Relaxed point defects in AgSe6Y4Na3S2 (P2/m)

Each is one defect in a periodic cell, named by the atoms that it adds and removes. Nearby atoms may have rearranged, and its site needn't be the most stable one. Unless it was free, the lattice is the bulk crystal's, which may come from another functional.

One interstitial Ag atom (Ag9Na24S16Se48Y32, charge +1), loosely relaxed in r2SCAN:
129
Lattice="7.1003 -8.209 0.024 7.1003 8.209 0.024 0.0446 0 27.4504" pbc="T T T"
Ag 1.403 0.009 0.632
Ag 8.378 -4.162 0.671
Ag 8.378 0.069 0.665
Ag 8.501 4.094 0.655
Ag 11.829 -2.055 0.771
Se 2.479 -2.053 1.934
Se 5.936 -4.102 1.985
Se 9.489 -2.05 1.976
Se 5.938 -0.003 1.985
Se 13.068 0.037 1.987
Se 9.585 2.042 1.976
Se 2.484 2.064 1.95
Se 5.969 4.066 1.963
Y 7.201 6.157 3.547
Y 7.181 -6.123 3.57
Y 3.592 -4.108 3.587
Y 7.105 -2.053 3.577
Y 3.591 0.004 3.585
Y 10.695 0.02 3.633
Y 7.181 2.017 3.572
Y 3.594 4.085 3.606
Se 1.217 0.002 5.149
Se 8.324 -4.091 5.185
Se 4.77 -2.052 5.186
Se 11.9 -2.054 5.167
Se 8.324 -0.014 5.187
Se 4.791 2.051 5.18
Se 11.892 2.053 5.207
Se 8.317 4.101 5.172
Na 5.954 -4.103 7.093
Na 2.402 -2.053 7.074
Na 9.515 -2.053 7.105
Na 5.953 -0.001 7.092
Na 13.065 0.002 7.105
Na 2.41 2.045 7.073
Na 9.509 2.058 7.098
Na 5.965 4.1 7.081
Se 7.139 -6.155 8.901
Se 3.586 -4.105 8.89
Se 7.138 -2.052 8.901
Se 3.586 0 8.89
Se 10.688 0.002 8.91
Se 7.14 2.05 8.901
Se 3.589 4.102 8.887
Se 7.137 6.156 8.901
Y 8.315 -4.103 10.535
Y 4.768 -2.053 10.524
Y 11.866 -2.052 10.545
Y 1.214 0.002 10.512
Y 8.315 -0.002 10.536
Y 4.768 2.051 10.524
Y 11.869 2.052 10.547
Y 8.316 4.102 10.537
S 5.942 -4.106 11.972
S 2.394 -2.052 11.958
S 9.495 -2.053 11.982
S 5.942 0 11.973
S 13.042 -0.002 11.995
S 9.495 2.05 11.981
S 2.395 2.054 11.958
S 5.941 4.106 11.971
Na 3.572 -4.105 13.743
Na 3.572 0 13.743
Na 3.573 4.105 13.743
Na 7.128 -6.157 13.754
Na 7.128 -2.052 13.753
Na 10.674 -0.001 13.767
Na 7.128 2.052 13.753
Na 7.129 6.157 13.753
S 8.303 -4.104 15.53
S 4.756 -2.052 15.51
S 11.856 -2.052 15.534
S 1.202 0 15.507
S 8.303 0 15.53
S 4.755 2.053 15.51
S 11.855 2.052 15.534
S 8.302 4.105 15.53
Y 5.923 -4.105 16.966
Y 2.386 -2.052 16.955
Y 9.486 -2.052 16.981
Y 5.923 0.001 16.966
Y 13.024 0 16.989
Y 2.385 2.052 16.956
Y 9.485 2.054 16.98
Y 5.924 4.105 16.965
Se 7.106 -6.159 18.596
Se 10.656 -4.106 18.614
Se 7.104 -2.052 18.596
Se 3.555 -0.001 18.588
Se 10.656 0.002 18.613
Se 7.106 2.055 18.596
Se 10.656 4.107 18.612
Se 7.108 6.157 18.596
Na 8.279 -4.103 20.422
Na 4.734 -2.051 20.416
Na 11.833 -2.052 20.44
Na 1.18 0.001 20.4
Na 8.28 0.001 20.422
Na 4.734 2.048 20.413
Na 11.835 2.057 20.437
Na 8.281 4.105 20.423
Se 5.931 -4.103 22.324
Se 2.35 -2.052 22.295
Se 9.449 -2.051 22.331
Se 5.932 0.001 22.324
Se 2.344 2.045 22.301
Se 9.444 2.062 22.324
Se 5.919 4.107 22.329
Se 13.018 -0.001 22.355
Y 10.632 -4.124 23.892
Y 3.564 -0.012 23.872
Y 10.631 0.021 23.892
Y 10.664 4.118 23.896
Y 7.093 6.157 23.937
Y 7.064 -6.155 23.965
Y 7.068 -2.051 23.972
Y 7.063 2.053 23.964
Se 8.302 -4.106 25.524
Se 4.655 -2.052 25.545
Se 11.78 -2.051 25.548
Se 1.219 -0.004 25.486
Se 8.302 0.005 25.522
Se 4.638 2.034 25.531
Se 8.321 4.11 25.509
Se 11.738 2.071 25.554
Ag 5.907 3.991 26.745
Ag 5.811 -4.099 26.809
Ag 5.811 -0.005 26.809
Ag 13.004 0.113 26.771

One interstitial Y atom (Ag8Na24S16Se48Y33, charge +3), relaxed in r2SCAN:
129
Lattice="7.1003 -8.209 0.024 7.1003 8.209 0.024 0.0446 0 27.4504" pbc="T T T"
Ag 2.938 0.027 0.04
Y 7.097 6.156 0.03
Ag 10.037 4.075 0.064
Ag 8.422 -4.142 0.721
Ag 8.422 0.034 0.72
Se 2.352 -2.053 1.8
Se 5.983 -4.098 1.939
Se 9.68 -2.053 1.858
Se 13.194 -0.077 1.893
Se 5.984 -0.008 1.938
Se 2.549 2.017 1.851
Se 9.65 2.086 1.875
Se 6.094 4.18 1.869
Y 7.24 -6.152 3.489
Y 7.234 -2.053 3.506
Y 7.24 2.046 3.488
Y 3.685 4.093 3.536
Y 3.66 -4.118 3.571
Y 3.66 0.011 3.571
Y 10.786 0.01 3.56
Y 7.183 6.156 3.749
Se 8.398 -4.114 5.077
Se 4.831 -2.053 5.093
Se 1.294 0.034 5.127
Se 8.399 0.009 5.077
Se 11.968 2.044 5.114
Se 4.868 2.059 5.09
Se 11.887 -2.053 5.192
Se 8.395 4.069 5.15
Na 5.983 -4.107 7.121
Na 2.469 -2.053 7.137
Na 9.521 -2.053 7.14
Na 5.983 0.001 7.121
Na 9.549 2.023 7.143
Na 2.449 2.081 7.119
Na 5.975 4.087 7.147
Na 13.075 0.017 7.172
Se 7.162 -6.152 8.882
Se 3.611 -4.111 8.87
Se 7.158 -2.053 8.877
Se 3.611 0.006 8.869
Se 10.709 -0.004 8.899
Se 7.162 2.047 8.882
Se 3.609 4.108 8.875
Se 7.161 6.156 8.874
Y 8.336 -4.103 10.535
Y 4.787 -2.052 10.519
Y 11.89 -2.052 10.547
Y 1.235 0 10.507
Y 8.336 -0.002 10.535
Y 4.788 2.053 10.524
Y 11.889 2.051 10.548
Y 8.336 4.104 10.531
S 2.412 -2.053 11.946
S 2.411 2.052 11.949
S 5.961 -4.103 11.96
S 9.512 -2.053 11.973
S 5.961 -0.002 11.961
S 13.063 0 11.985
S 9.511 2.052 11.973
S 5.963 4.104 11.961
Na 3.576 -4.104 13.741
Na 3.576 -0.001 13.741
Na 3.58 4.105 13.743
Na 7.126 -6.158 13.754
Na 7.126 -2.053 13.755
Na 10.68 -0.002 13.766
Na 7.126 2.053 13.754
Na 7.127 6.156 13.755
S 8.287 -4.103 15.546
S 4.73 -2.052 15.537
S 1.184 0 15.522
S 8.288 -0.002 15.546
S 4.733 2.053 15.537
S 8.284 4.103 15.546
S 11.832 -2.053 15.564
S 11.833 2.051 15.561
Y 5.911 -4.102 16.972
Y 2.35 -2.053 16.963
Y 9.455 -2.053 16.992
Y 5.911 -0.003 16.972
Y 13.011 -0.001 17.001
Y 2.354 2.052 16.962
Y 9.454 2.053 16.986
Y 5.91 4.104 16.979
Se 7.078 -6.153 18.628
Se 10.63 -4.112 18.643
Se 7.082 -2.052 18.634
Se 3.534 -0.005 18.61
Se 10.633 0.007 18.641
Se 7.078 2.047 18.629
Se 10.635 4.109 18.635
Se 7.078 6.157 18.637
Na 1.16 0.019 20.338
Na 8.239 -4.11 20.392
Na 4.723 -2.052 20.37
Na 11.768 -2.053 20.38
Na 8.253 0.004 20.389
Na 4.69 2.019 20.37
Na 11.79 2.085 20.393
Na 8.26 4.085 20.362
Se 2.352 -2.053 22.318
Se 5.839 -4.115 22.436
Se 9.404 -2.053 22.418
Se 5.84 0.009 22.435
Se 12.945 0.035 22.386
Se 2.268 2.043 22.397
Se 9.368 2.061 22.421
Se 5.844 4.069 22.362
Y 7.057 6.156 23.76
Y 10.576 -4.117 23.938
Y 10.576 0.012 23.938
Y 7 -6.151 24.024
Y 7.005 -2.053 24.006
Y 3.452 0.009 23.95
Y 6.999 2.046 24.023
Y 10.552 4.095 23.974
Se 8.255 -4.098 25.573
Se 1.044 -0.077 25.618
Se 8.256 -0.007 25.573
Se 4.589 2.087 25.636
Se 8.144 4.181 25.641
Se 4.56 -2.053 25.652
Se 11.888 -2.052 25.706
Se 11.689 2.018 25.659
Ag 5.818 -4.141 26.791
Ag 5.819 0.035 26.79
Ag 4.201 4.084 27.443
Ag 11.302 0.025 27.469

One interstitial Y atom (Ag8Na24S16Se48Y33, charge +2, atomic moments summing to 0.6 μB), relaxed in r2SCAN:
129
Lattice="7.1003 -8.209 0.024 7.1003 8.209 0.024 0.0446 0 27.4504" pbc="T T T"
Ag 2.938 0.038 0.048
Y 7.097 6.156 0.032
Ag 10.036 4.065 0.073
Ag 8.415 -4.145 0.713
Ag 8.414 0.038 0.713
Se 2.403 -2.052 1.804
Se 9.673 -2.053 1.861
Se 13.177 -0.035 1.886
Se 2.542 2.019 1.867
Se 9.642 2.084 1.891
Se 6.077 4.138 1.862
Se 5.989 -4.097 1.954
Se 5.988 -0.009 1.953
Y 7.24 -6.161 3.492
Y 7.245 -2.053 3.503
Y 7.24 2.055 3.492
Y 3.697 4.105 3.541
Y 3.648 -4.111 3.571
Y 3.648 0.005 3.571
Y 10.798 -0.002 3.566
Y 7.185 6.156 3.62
Se 8.402 -4.116 5.09
Se 4.847 -2.053 5.11
Se 1.281 0.014 5.105
Se 8.402 0.01 5.09
Se 11.966 2.045 5.131
Se 4.866 2.058 5.108
Se 8.381 4.09 5.129
Se 11.918 -2.053 5.183
Na 6.015 -4.112 7.089
Na 2.446 -2.053 7.069
Na 9.524 -2.053 7.096
Na 6.015 0.006 7.088
Na 13.086 -0.001 7.126
Na 9.548 2.042 7.093
Na 2.448 2.06 7.07
Na 5.986 4.105 7.102
Se 7.165 -6.157 8.886
Se 3.614 -4.104 8.862
Se 7.165 -2.053 8.882
Se 3.614 -0.001 8.863
Se 10.709 0 8.894
Se 7.165 2.052 8.886
Se 3.608 4.104 8.869
Se 7.164 6.157 8.884
Y 8.34 -4.106 10.527
Y 4.785 -2.053 10.507
Y 11.888 -2.053 10.533
Y 1.242 -0.001 10.5
Y 8.339 0.001 10.527
Y 4.787 2.048 10.509
Y 11.887 2.056 10.533
Y 8.342 4.105 10.524
S 2.415 -2.052 11.949
S 5.962 -4.103 11.961
S 9.514 -2.053 11.976
S 5.962 -0.002 11.961
S 13.059 0.001 11.984
S 2.415 2.053 11.952
S 9.515 2.051 11.976
S 5.959 4.103 11.961
Na 3.574 -4.104 13.738
Na 7.127 -2.053 13.75
Na 3.574 -0.002 13.738
Na 3.574 4.105 13.745
Na 7.127 -6.157 13.75
Na 10.674 -0.001 13.769
Na 7.127 2.052 13.75
Na 7.126 6.156 13.75
S 8.278 -4.102 15.548
S 4.736 -2.053 15.527
S 1.181 0.001 15.524
S 8.278 -0.003 15.548
S 4.733 2.05 15.526
S 11.833 2.054 15.55
S 8.281 4.103 15.547
S 11.833 -2.053 15.554
Y 5.898 -4.107 16.982
Y 2.361 -2.052 16.97
Y 9.463 -2.053 16.997
Y 5.898 0.002 16.982
Y 12.996 0 17.006
Y 9.461 2.048 16.994
Y 2.361 2.056 16.97
Y 5.896 4.104 16.982
Se 7.081 -6.158 18.62
Se 10.627 -4.105 18.647
Se 7.082 -2.053 18.622
Se 3.529 0 18.617
Se 10.627 0 18.647
Se 7.081 2.053 18.62
Se 10.629 4.104 18.641
Se 7.082 6.156 18.619
Na 8.23 -4.113 20.422
Na 4.714 -2.053 20.416
Na 11.794 -2.053 20.435
Na 1.151 0 20.387
Na 8.231 0.006 20.422
Na 4.692 2.039 20.415
Na 11.791 2.065 20.439
Na 8.25 4.103 20.412
Se 2.324 -2.053 22.331
Se 5.837 -4.114 22.423
Se 9.392 -2.053 22.404
Se 5.837 0.009 22.423
Se 12.956 0.015 22.408
Se 2.272 2.045 22.383
Se 9.372 2.058 22.407
Se 5.855 4.089 22.385
Y 10.592 -4.111 23.943
Y 3.444 -0.001 23.95
Y 10.592 0.005 23.943
Y 7.052 6.156 23.891
Y 6.996 -6.159 24.021
Y 6.992 -2.053 24.012
Y 6.995 2.054 24.022
Y 10.544 4.105 23.974
Se 8.25 -4.097 25.562
Se 1.061 -0.035 25.627
Se 8.25 -0.009 25.562
Se 11.696 2.018 25.649
Se 4.595 2.086 25.626
Se 4.565 -2.052 25.654
Se 11.835 -2.053 25.71
Se 8.161 4.139 25.651
Ag 5.822 -4.145 26.804
Ag 5.824 0.039 26.804
Ag 4.199 4.073 27.441
Ag 11.299 0.033 27.466

S in place of one Na atom (Ag8Na23S17Se48Y32, charge +1), relaxed in r2SCAN:
128
Lattice="7.1003 -8.209 0.024 7.1003 8.209 0.024 0.0446 0 27.4504" pbc="T T T"
Ag 1.337 -0.006 0.631
Ag 8.426 -4.106 0.682
Ag 8.44 -0.001 0.683
Ag 8.428 4.119 0.691
Se 5.928 -4.098 1.947
Se 9.606 -2.058 1.929
Se 5.946 -0.014 1.935
Se 2.477 2.042 1.918
Se 9.606 2.056 1.931
Se 5.926 4.085 1.942
Se 2.471 -2.04 1.952
Se 13.073 -0.003 2.007
Y 7.169 -6.111 3.494
Y 3.592 -4.105 3.549
Y 7.192 -2.063 3.479
Y 3.637 0.022 3.543
Y 7.169 2.035 3.473
Y 7.135 6.089 3.472
Y 10.702 -0.004 3.555
Y 3.579 4.077 3.571
Se 8.312 -4.1 5.143
Se 1.205 -0.028 5.104
Se 8.339 -0.008 5.144
Se 4.812 2.039 5.13
Se 11.885 -2.068 5.18
Se 4.786 -2.039 5.16
Se 11.897 2.051 5.193
Se 8.309 4.078 5.16
Na 5.977 -4.033 6.903
Na 2.373 -2.171 6.929
Na 6.021 0.046 6.897
Na 9.487 -2.11 6.988
Na 12.968 -0.079 6.977
Na 9.498 2.028 6.987
Na 5.875 4.048 6.981
S 1.761 0.913 7.683
Se 7.201 -6.024 8.849
Se 3.663 0.138 8.824
Se 3.623 -4.128 8.892
Se 7.098 -2.029 8.912
Se 10.682 0.014 8.925
Se 7.126 2.075 8.91
Se 7.114 6.111 8.908
Se 10.685 -4.06 8.964
Y 1.181 -0.053 10.469
Y 8.271 0.021 10.51
Y 8.312 4.102 10.521
Y 8.397 -4.013 10.583
Y 4.797 -2.151 10.576
Y 11.859 -2.033 10.552
Y 11.769 2.015 10.604
Y 4.795 2.18 10.578
S 5.959 -4.146 11.947
S 2.395 -2.036 11.916
S 5.884 0.007 11.918
S 2.375 2.047 11.906
S 9.49 -1.993 12.011
S 13.068 0.023 11.976
S 9.473 2.049 11.999
S 5.969 4.147 12.012
Na 7.157 -6.17 13.793
Na 10.687 -4.078 13.843
Na 7.135 -2.027 13.821
Na 3.561 0.018 13.765
Na 10.668 0.006 13.839
Na 7.121 2.072 13.823
Na 10.671 4.099 13.838
Na 7.14 6.171 13.809
S 8.316 -4.096 15.521
S 4.762 -2.048 15.503
S 11.863 -2.04 15.543
S 1.213 0.006 15.501
S 8.307 0.012 15.528
S 4.759 2.061 15.51
S 11.864 2.059 15.535
S 8.319 4.112 15.532
Y 5.942 -4.098 16.99
Y 2.391 -2.042 16.982
Y 9.487 -2.042 17.011
Y 5.935 0.006 16.992
Y 13.04 0.008 17.02
Y 2.389 2.057 16.982
Y 9.49 2.056 17.012
Y 5.941 4.113 16.994
Se 7.115 -6.149 18.601
Se 10.666 -4.097 18.615
Se 7.111 -2.046 18.602
Se 3.567 0.007 18.593
Se 10.667 0.006 18.619
Se 7.112 2.059 18.603
Se 10.667 4.112 18.613
Se 7.115 6.163 18.605
Na 8.291 -4.101 20.497
Na 4.745 -2.049 20.487
Na 11.845 -2.048 20.513
Na 1.194 0.005 20.472
Na 8.291 0.004 20.496
Na 4.744 2.056 20.489
Na 11.845 2.059 20.51
Na 8.293 4.109 20.498
Se 5.937 -4.101 22.337
Se 9.464 -2.05 22.337
Se 2.366 -2.049 22.313
Se 5.941 0.002 22.337
Se 2.365 2.056 22.313
Se 9.464 2.054 22.338
Se 5.937 4.105 22.338
Se 13.039 0.003 22.357
Y 10.665 -4.101 23.935
Y 3.568 0.004 23.908
Y 10.667 0.001 23.93
Y 10.666 4.105 23.933
Y 7.086 -6.153 23.984
Y 7.087 -2.05 23.99
Y 7.087 2.055 23.992
Y 7.087 6.157 23.985
Se 8.32 -4.103 25.531
Se 4.669 -2.051 25.548
Se 1.216 0.002 25.497
Se 8.324 0.002 25.528
Se 8.325 4.109 25.536
Se 11.775 -2.047 25.573
Se 11.774 2.049 25.573
Se 4.67 2.056 25.551
Ag 5.839 -4.106 26.786
Ag 5.848 0 26.777
Ag 12.934 0 26.84
Ag 5.845 4.109 26.783

S in place of one Na atom (Ag8Na23S17Se48Y32, charge -1), loosely relaxed in r2SCAN:
128
Lattice="7.1003 -8.209 0.024 7.1003 8.209 0.024 0.0446 0 27.4504" pbc="T T T"
Ag 8.398 -4.089 0.697
Ag 1.296 0.013 0.674
Ag 8.398 0.01 0.696
Ag 8.397 4.115 0.697
Se 2.458 -2.04 1.926
Se 2.459 2.066 1.924
Se 5.909 -4.088 1.963
Se 9.56 -2.039 1.953
Se 5.911 0.017 1.964
Se 13.008 0.015 1.988
Se 9.556 2.064 1.951
Se 5.908 4.118 1.964
Y 7.141 -6.139 3.511
Y 7.14 -2.037 3.514
Y 7.139 2.071 3.517
Y 7.139 6.171 3.513
Y 3.564 -4.092 3.571
Y 10.662 -4.091 3.598
Y 3.566 0.015 3.568
Y 10.663 0.017 3.6
Se 4.759 -2.038 5.149
Se 1.189 0.014 5.121
Se 8.281 -4.089 5.154
Se 11.86 -2.037 5.175
Se 8.28 0.023 5.155
Se 4.759 2.068 5.156
Se 11.864 2.07 5.178
Se 8.288 4.123 5.16
Na 9.417 -2.002 7.029
Na 5.883 0.009 7.049
Na 13.068 0.018 7.049
Na 2.345 2.063 7.029
Na 5.914 4.137 7.044
Na 5.898 -4.071 7.08
Na 2.385 -2.026 7.061
Na 9.479 2.114 7.065
Se 10.58 -4.001 8.819
Se 10.727 0.039 8.818
Se 7.085 -6.133 8.859
Se 3.558 -4.027 8.905
Se 7.023 -1.98 8.867
Se 3.522 0.027 8.852
Se 7.042 2.035 8.899
Se 7.095 6.185 8.853
Y 8.416 0.02 10.375
Y 4.588 2.189 10.414
Y 8.205 -4.019 10.472
Y 11.854 -2.025 10.512
Y 1.175 0.023 10.527
Y 11.839 2.124 10.519
Y 8.269 4.122 10.491
Y 4.693 -1.882 10.713
S 2.22 -2.116 11.929
S 9.488 -2.02 11.921
S 9.468 2.064 11.924
S 2.205 2.187 11.866
S 5.868 4.118 11.923
S 5.879 -4.104 11.98
S 12.981 0.024 11.974
S 6.535 -0.444 12.267
S 4.621 0.383 12.407
Na 3.545 -4.065 13.744
Na 3.58 3.977 13.743
Na 7.128 -6.205 13.772
Na 10.638 -0.007 13.761
Na 7.085 2.025 13.759
Na 7.128 6.179 13.766
Na 7.199 -2.357 13.954
S 8.35 -4.172 15.609
S 4.813 -2.145 15.589
S 11.866 -2.078 15.584
S 1.174 -0.026 15.568
S 8.35 -0.038 15.589
S 11.869 2.025 15.587
S 4.811 2.082 15.611
S 8.324 4.077 15.557
Y 2.418 -2.062 16.939
Y 5.941 -4.148 17.045
Y 9.517 -2.081 17.044
Y 5.938 -0.033 16.951
Y 13.055 -0.026 17.038
Y 2.429 1.98 16.972
Y 9.5 2.023 17.02
Y 5.956 4.083 17.023
Se 7.132 -2.073 18.644
Se 3.592 -0.046 18.62
Se 7.134 2.014 18.64
Se 3.576 4.072 18.646
Se 7.145 6.131 18.647
Se 7.143 -6.194 18.663
Se 10.679 -0.025 18.673
Se 10.663 4.076 18.662
Na 4.753 -2.079 20.442
Na 1.206 -0.032 20.43
Na 4.754 2.024 20.437
Na 8.299 -4.12 20.459
Na 11.859 -2.079 20.477
Na 8.293 -0.014 20.46
Na 11.851 2.036 20.478
Na 8.298 4.083 20.454
Se 2.36 -2.062 22.33
Se 2.359 2.04 22.326
Se 5.932 -4.114 22.353
Se 9.457 -2.06 22.354
Se 5.933 -0.01 22.351
Se 13.034 -0.01 22.377
Se 9.458 2.043 22.355
Se 5.934 4.092 22.352
Y 10.656 -4.112 23.932
Y 3.557 -0.007 23.91
Y 10.657 -0.008 23.934
Y 10.656 4.098 23.935
Y 7.08 -6.164 23.99
Y 7.078 -2.06 23.991
Y 7.078 2.044 23.992
Y 7.079 6.148 23.991
Se 8.311 -4.111 25.54
Se 1.211 -0.006 25.516
Se 8.31 -0.007 25.54
Se 8.31 4.097 25.54
Se 4.662 -2.057 25.555
Se 11.762 -2.059 25.579
Se 4.66 2.047 25.554
Se 11.763 2.048 25.579
Ag 5.825 -4.109 26.807
Ag 5.824 -0.004 26.806
Ag 12.924 -0.005 26.831
Ag 5.824 4.099 26.807

S in place of one Na atom (Ag8Na23S17Se48Y32, charge -3), relaxed in r2SCAN:
128
Lattice="7.1003 -8.209 0.024 7.1003 8.209 0.024 0.0446 0 27.4504" pbc="T T T"
Ag 8.414 -4.105 0.701
Ag 1.313 0.001 0.677
Ag 8.415 -0.001 0.702
Ag 8.415 4.107 0.702
Se 2.487 -2.05 1.916
Se 9.587 -2.054 1.94
Se 2.49 2.053 1.913
Se 9.586 2.053 1.94
Se 5.933 -4.101 1.955
Se 5.934 0.001 1.959
Se 13.032 -0.002 1.979
Se 5.934 4.104 1.96
Y 7.173 -6.157 3.523
Y 7.169 -2.049 3.532
Y 7.17 2.051 3.539
Y 7.169 6.157 3.533
Y 3.591 -4.103 3.593
Y 3.591 0.002 3.599
Y 10.691 -0.001 3.617
Y 3.59 4.104 3.599
Se 8.304 -4.101 5.136
Se 4.792 -2.055 5.146
Se 1.205 -0.002 5.113
Se 8.317 0 5.142
Se 4.79 2.053 5.145
Se 8.316 4.105 5.141
Se 11.893 -2.049 5.169
Se 11.903 2.053 5.162
Na 2.275 2.051 7.136
Na 5.974 -4.108 7.219
Na 2.392 -2.073 7.176
Na 9.493 -2.034 7.2
Na 5.951 -0.02 7.161
Na 13.074 0.003 7.243
Na 9.642 2.052 7.175
Na 5.952 4.122 7.16
Se 10.581 -4.182 8.814
Se 3.48 0.075 8.791
Se 7.285 2.051 8.79
Se 7.079 -6.158 8.923
Se 3.615 -4.123 8.905
Se 7.153 -2.069 8.899
Se 10.715 0.016 8.929
Se 7.152 6.172 8.899
Y 4.874 2.052 10.325
Y 11.792 -2.192 10.401
Y 4.692 -1.916 10.378
Y 8.359 -0.04 10.509
Y 8.36 4.143 10.509
Y 8.172 -4.297 10.876
Y 1.072 0.189 10.852
Y 12.048 2.052 10.92
S 6.009 0.047 11.901
S 2.895 2.052 11.947
S 6.009 4.055 11.901
S 5.658 -3.656 11.987
S 9.436 -2.106 12.014
S 2.336 -2.001 11.991
S 12.757 -0.451 12.009
S 9.475 2.051 12.042
S 7.106 -6.159 12.467
Na 3.625 0.003 13.642
Na 7.095 2.052 13.625
Na 3.625 4.102 13.642
Na 3.542 -4.047 13.688
Na 7.091 -2.031 13.677
Na 10.639 -0.061 13.71
Na 7.09 6.138 13.677
S 8.345 -4.048 15.605
S 11.857 -2.067 15.604
S 4.758 -2.03 15.58
S 1.247 -0.051 15.583
S 8.303 0.005 15.593
S 4.788 2.055 15.573
S 11.795 2.056 15.619
S 8.302 4.106 15.591
Y 5.953 -4.123 16.914
Y 13.054 0.025 16.936
Y 2.361 2.057 16.896
Y 9.484 -2.053 17.013
Y 2.384 -2.048 16.99
Y 5.94 0 16.997
Y 9.488 2.057 17.009
Y 5.94 4.111 16.997
Se 7.117 -6.154 18.61
Se 3.584 -4.101 18.637
Se 7.103 -2.057 18.647
Se 3.565 0.023 18.63
Se 3.566 4.089 18.63
Se 7.103 6.169 18.647
Se 10.683 0.003 18.658
Se 7.106 2.055 18.663
Na 8.289 -4.108 20.392
Na 11.842 -2.054 20.413
Na 4.742 -2.044 20.391
Na 1.188 0.007 20.369
Na 8.295 -0.005 20.402
Na 4.735 2.057 20.404
Na 11.848 2.054 20.41
Na 8.294 4.116 20.404
Se 5.934 -4.104 22.338
Se 9.458 -2.053 22.336
Se 2.357 -2.05 22.312
Se 5.932 0.001 22.341
Se 2.355 2.054 22.313
Se 9.456 2.054 22.336
Se 5.933 4.107 22.343
Se 13.032 0.002 22.362
Y 10.653 -4.104 23.915
Y 3.552 0.003 23.891
Y 10.653 0.002 23.913
Y 10.654 4.105 23.914
Y 7.082 -6.156 23.973
Y 7.082 -2.051 23.973
Y 7.082 2.053 23.974
Y 7.082 6.161 23.973
Se 8.309 -4.103 25.527
Se 4.665 -2.05 25.535
Se 1.21 0.002 25.504
Se 8.31 0.001 25.528
Se 4.666 2.054 25.537
Se 8.309 4.106 25.527
Se 11.765 -2.052 25.559
Se 11.766 2.053 25.56
Ag 5.82 -4.103 26.814
Ag 5.82 0.001 26.817
Ag 12.921 0 26.838
Ag 5.821 4.106 26.817

S in place of one Na atom (Ag8Na23S17Se48Y32, charge -2, atomic moments summing to 0.7 μB), relaxed in r2SCAN:
128
Lattice="7.1003 -8.209 0.024 7.1003 8.209 0.024 0.0446 0 27.4504" pbc="T T T"
Ag 8.414 -4.105 0.702
Ag 1.313 0.002 0.678
Ag 8.413 -0.001 0.703
Ag 8.414 4.106 0.703
Se 2.481 -2.05 1.929
Se 2.484 2.053 1.929
Se 5.931 -4.103 1.966
Se 9.581 -2.053 1.953
Se 5.931 0.002 1.97
Se 13.031 -0.001 1.99
Se 9.579 2.053 1.955
Se 5.931 4.103 1.97
Y 7.166 -6.156 3.525
Y 7.165 -2.052 3.531
Y 7.163 2.053 3.537
Y 7.165 6.157 3.531
Y 3.587 -4.102 3.59
Y 3.586 0 3.596
Y 10.687 -0.001 3.614
Y 3.586 4.106 3.596
Se 8.304 -4.104 5.149
Se 1.204 0 5.126
Se 4.786 -2.056 5.159
Se 11.886 -2.048 5.183
Se 8.312 0 5.154
Se 4.784 2.053 5.16
Se 11.893 2.053 5.175
Se 8.312 4.105 5.154
Na 5.957 -4.105 7.148
Na 2.383 -2.07 7.123
Na 9.483 -2.035 7.147
Na 5.946 -0.028 7.11
Na 2.328 2.052 7.087
Na 9.585 2.052 7.121
Na 5.946 4.132 7.109
Na 13.058 0 7.171
Se 3.49 0.05 8.827
Se 7.234 2.052 8.811
Se 7.091 -6.157 8.891
Se 10.59 -4.155 8.851
Se 3.6 -4.131 8.896
Se 7.138 -2.071 8.908
Se 10.7 0.026 8.92
Se 7.138 6.174 8.908
Y 4.865 2.052 10.344
Y 11.799 -2.146 10.439
Y 4.699 -1.959 10.416
Y 8.348 -0.032 10.517
Y 8.348 4.135 10.517
Y 1.111 0.13 10.727
Y 8.21 -4.236 10.754
Y 12.003 2.052 10.786
S 5.977 0.034 11.901
S 5.977 4.072 11.901
S 5.676 -3.801 11.966
S 9.441 -2.098 12.003
S 2.341 -2.007 11.978
S 12.775 -0.304 11.99
S 2.834 2.054 11.971
S 9.478 2.052 12.008
S 7.47 -6.161 12.491
Na 7.085 -2.067 13.703
Na 3.614 -0.014 13.708
Na 10.63 -0.027 13.749
Na 7.098 2.053 13.673
Na 3.614 4.121 13.709
Na 10.631 4.133 13.749
Na 7.086 6.174 13.703
S 8.345 -4.049 15.594
S 11.859 -2.06 15.584
S 4.759 -2.04 15.56
S 1.245 -0.052 15.57
S 8.301 0.006 15.578
S 4.78 2.054 15.557
S 11.804 2.054 15.596
S 8.301 4.102 15.578
Y 5.952 -4.125 16.923
Y 13.052 0.024 16.947
Y 2.364 2.054 16.909
Y 2.383 -2.051 16.99
Y 9.484 -2.05 17.014
Y 5.937 0 16.994
Y 9.492 2.054 17.008
Y 5.937 4.109 16.994
Se 7.117 -6.154 18.608
Se 10.665 -4.116 18.647
Se 7.101 -2.056 18.638
Se 3.565 0.016 18.623
Se 7.105 2.055 18.648
Se 7.101 6.164 18.638
Se 10.678 0.003 18.653
Se 10.679 4.105 18.653
Na 8.287 -4.108 20.418
Na 11.837 -2.052 20.438
Na 4.737 -2.049 20.413
Na 1.186 0.008 20.393
Na 8.289 -0.003 20.427
Na 4.736 2.053 20.422
Na 11.85 2.054 20.431
Na 8.29 4.114 20.427
Se 5.933 -4.104 22.343
Se 9.457 -2.052 22.343
Se 2.357 -2.048 22.319
Se 5.931 0 22.347
Se 2.356 2.054 22.319
Se 9.459 2.054 22.343
Se 5.932 4.106 22.347
Se 13.034 0.002 22.368
Y 10.656 -4.103 23.924
Y 3.556 0.002 23.9
Y 10.657 0.001 23.922
Y 10.657 4.106 23.922
Y 7.081 -6.155 23.981
Y 7.081 -2.052 23.981
Y 7.082 2.054 23.982
Y 7.081 6.159 23.981
Se 8.312 -4.104 25.535
Se 4.666 -2.05 25.545
Se 1.212 0.002 25.511
Se 8.313 0.001 25.535
Se 4.667 2.054 25.546
Se 8.313 4.107 25.535
Se 11.766 -2.051 25.569
Se 11.766 2.053 25.569
Ag 5.826 -4.103 26.816
Ag 5.827 0.001 26.818
Ag 12.926 0.001 26.84
Ag 5.827 4.107 26.818
